Relaxed point defects in La2TiO5 (Pnma)

Each is one defect in a periodic cell, named by the atoms that it adds and removes. Nearby atoms may have rearranged, and its site needn't be the most stable one. Unless it was free, the lattice is the bulk crystal's, which may come from another functional.

O in place of one Ti atom (La24O61Ti11, charge -6), loosely relaxed in r2SCAN:
96
Lattice="-11.0381 0 0 0 0 -11.4311 0 -11.7865 0" pbc="T T T"
O -8.548 -6.798 -10.94
O -8.549 -3.025 -10.94
La -7.104 -8.905 -10.767
La -7.105 -0.923 -10.768
O -8.387 -10.806 -10.716
La -6.964 -4.908 -10.672
O -5.56 -10.807 -10.236
O -5.555 -6.856 -10.204
O -5.553 -2.966 -10.203
O -2.508 -10.805 -9.996
Ti -2.068 -8.871 -9.968
O -2.588 -6.86 -9.969
O -2.588 -2.963 -9.97
Ti -2.069 -0.954 -9.968
Ti -2.095 -4.912 -9.949
O -0.318 -8.813 -9.642
O -0.318 -1.011 -9.641
O -0.363 -4.911 -9.526
La -9.913 -10.806 -9.028
La -9.942 -6.869 -8.932
La -9.94 -2.953 -8.933
O -8.585 -4.912 -8.773
O -8.624 -8.802 -8.712
O -8.623 -1.022 -8.711
O -3.011 -8.861 -8.313
O -3.034 -4.911 -8.288
O -3.011 -0.962 -8.312
La -4.473 -10.804 -8.155
La -4.376 -6.9 -8.159
La -4.376 -2.922 -8.159
O -5.84 -4.912 -7.669
O -5.849 -8.784 -7.574
O -5.849 -1.038 -7.574
O -7.867 -10.805 -7.201
Ti -7.567 -4.911 -7.166
Ti -7.597 -8.886 -7.131
O -8.077 -6.836 -7.124
O -8.077 -2.989 -7.124
Ti -7.597 -0.934 -7.131
O -0.06 -10.805 -6.986
O -0.106 -6.853 -6.903
O -0.105 -2.97 -6.904
La -1.483 -4.911 -6.349
La -1.483 -8.966 -6.242
La -1.482 -0.859 -6.241
O -3.37 -10.805 -6.103
O -2.998 -6.886 -6.067
O -2.999 -2.938 -6.067
O -8.046 -8.838 -5.339
O -7.879 -4.912 -5.324
O -8.047 -0.986 -5.339
La -9.461 -6.843 -5.055
La -9.462 -2.98 -5.055
La -9.7 -10.807 -4.606
O -1.315 -10.805 -4.614
O -10.868 -8.572 -4.512
O -10.898 -4.912 -4.525
O -10.869 -1.253 -4.511
O -2.828 -4.912 -4.278
Ti -3.24 -10.806 -4.186
O -2.967 -8.782 -4.217
Ti -3.373 -6.889 -4.199
Ti -3.372 -2.936 -4.199
O -2.967 -1.041 -4.217
O -5.099 -6.847 -3.738
O -5.098 -2.976 -3.735
O -4.962 -10.805 -3.435
O -7.783 -10.805 -3.311
La -6.628 -8.907 -3.177
O -7.98 -6.788 -3.16
La -6.558 -4.911 -3.205
O -7.981 -3.035 -3.16
La -6.629 -0.916 -3.176
O -2.413 -6.854 -2.569
O -2.413 -2.97 -2.568
La -0.978 -8.967 -2.472
La -0.976 -0.857 -2.472
O -10.669 -10.804 -2.414
O -2.483 -10.805 -2.36
La -1.031 -4.911 -2.443
O -10.614 -6.843 -1.815
O -10.614 -2.981 -1.814
O -8.198 -8.56 -1.377
Ti -8.852 -6.844 -1.418
Ti -8.852 -2.979 -1.418
O -8.199 -1.262 -1.378
O -8.216 -4.912 -1.35
O -5.378 -8.796 -1.101
O -5.347 -4.914 -1.117
O -5.378 -1.026 -1.101
La -4.077 -10.803 -0.739
La -3.991 -6.895 -0.658
La -3.994 -2.931 -0.658
O -2.452 -4.912 -0.357
O -2.493 -8.815 -0.34
O -2.495 -1.008 -0.34

O in place of one Ti atom (La24O61Ti11, charge -5, atomic moments summing to 0.9 μB), loosely relaxed in r2SCAN:
96
Lattice="-11.0381 0 0 0 0 -11.4311 0 -11.7865 0" pbc="T T T"
O -8.547 -6.8 -10.942
O -8.547 -3.023 -10.942
La -7.113 -8.905 -10.766
La -7.114 -0.918 -10.766
O -8.401 -10.804 -10.721
La -6.974 -4.911 -10.672
O -5.549 -10.805 -10.191
O -5.559 -6.869 -10.21
O -5.559 -2.953 -10.208
O -2.524 -10.805 -9.985
Ti -2.064 -8.862 -9.958
O -2.591 -6.866 -9.97
O -2.591 -2.957 -9.969
Ti -2.064 -0.965 -9.957
Ti -2.098 -4.913 -9.95
O -0.321 -8.821 -9.604
O -0.321 -1.004 -9.601
O -0.366 -4.912 -9.531
La -9.897 -10.805 -9.007
La -9.934 -6.866 -8.94
La -9.932 -2.959 -8.941
O -8.584 -4.913 -8.768
O -8.606 -8.803 -8.71
O -8.606 -1.021 -8.709
O -3.005 -8.855 -8.301
O -3.042 -4.912 -8.294
O -3.006 -0.969 -8.301
La -4.387 -6.901 -8.161
La -4.387 -2.923 -8.159
La -4.434 -10.804 -8.128
O -5.838 -4.912 -7.682
O -5.835 -8.809 -7.534
O -5.834 -1.013 -7.533
O -7.923 -10.805 -7.158
Ti -7.559 -4.911 -7.167
Ti -7.59 -8.879 -7.125
O -8.063 -6.84 -7.123
O -8.062 -2.985 -7.124
Ti -7.59 -0.942 -7.125
O -0.042 -10.805 -6.939
O -0.105 -6.842 -6.915
O -0.105 -2.982 -6.916
La -1.488 -4.912 -6.36
La -1.456 -8.915 -6.258
La -1.455 -0.909 -6.258
O -3.143 -10.804 -6.084
O -3 -6.89 -6.068
O -2.999 -2.934 -6.068
O -8.062 -8.831 -5.333
O -7.87 -4.913 -5.324
O -8.063 -0.993 -5.334
La -9.458 -6.825 -5.052
La -9.458 -2.999 -5.055
La -9.635 -10.805 -4.749
O -1.189 -10.805 -4.495
O -10.892 -8.52 -4.526
O -10.917 -4.911 -4.522
O -10.892 -1.304 -4.526
O -2.859 -4.912 -4.28
O -2.935 -8.788 -4.214
Ti -3.388 -6.88 -4.209
Ti -3.388 -2.944 -4.208
O -2.935 -1.036 -4.214
Ti -3.253 -10.806 -4.147
O -5.108 -6.861 -3.743
O -5.109 -2.961 -3.745
O -4.985 -10.805 -3.564
O -7.816 -10.805 -3.313
La -6.66 -8.9 -3.171
La -6.564 -4.91 -3.201
O -7.986 -3.034 -3.151
La -6.66 -0.924 -3.171
O -7.985 -6.788 -3.15
O -10.715 -10.805 -2.614
O -2.425 -6.848 -2.573
O -2.426 -2.975 -2.573
La -1.021 -8.885 -2.502
La -1.021 -0.939 -2.502
O -2.511 -10.805 -2.373
La -1.034 -4.91 -2.436
O -10.635 -6.848 -1.81
O -10.635 -2.974 -1.809
O -8.223 -8.567 -1.375
Ti -8.866 -6.845 -1.414
Ti -8.866 -2.978 -1.414
O -8.224 -1.255 -1.375
O -8.232 -4.911 -1.348
O -5.378 -8.828 -1.104
O -5.351 -4.912 -1.113
O -5.379 -0.995 -1.104
La -4.053 -10.805 -0.672
La -4 -6.898 -0.654
La -4.001 -2.926 -0.652
O -2.466 -4.911 -0.357
O -2.47 -8.816 -0.343
O -2.471 -1.008 -0.342
